Relaxed crystal structures

Gd2BiN (P4/nmm), relaxed in r2SCAN:
{"group": "P4/nmm", "origin": 2, "cell": {"a": 4.599, "c": 9.15}, "sites": [["Gd", "2a", 0.75, 0.25, 0], ["Gd", "2c", 0.25, 0.25, 0.3211], ["Bi", "2c", 0.25, 0.25, 0.6903], ["N", "2c", 0.25, 0.25, 0.08]]}

Gd4Ni3Bi8 (P-4m2), relaxed in r2SCAN:
{"group": "P-4m2", "cell": {"a": 4.505, "c": 19.085}, "sites": [["Gd", "2g", 0, 0.5, 0.1147], ["Gd", "2g", 0, 0.5, 0.6128], ["Ni", "1a", 0, 0, 0], ["Ni", "1b", 0.5, 0.5, 0], ["Ni", "1c", 0.5, 0.5, 0.5], ["Bi", "2e", 0, 0, 0.2503], ["Bi", "2f", 0.5, 0.5, 0.2514], ["Bi", "2g", 0, 0.5, 0.4331], ["Bi", "2g", 0, 0.5, 0.9286]]}

Gd4Ni3Bi8 (P-42m), relaxed in r2SCAN:
{"group": "P-42m", "cell": {"a": 6.376, "c": 9.517}, "sites": [["Gd", "4n", 0.2548, 0.2548, 0.7709], ["Ni", "1d", 0.5, 0.5, 0], ["Ni", "2e", 0.5, 0, 0], ["Bi", "4n", 0.2434, 0.2434, 0.1366], ["Bi", "1b", 0.5, 0.5, 0.5], ["Bi", "1c", 0, 0, 0.5], ["Bi", "2f", 0.5, 0, 0.5]]}
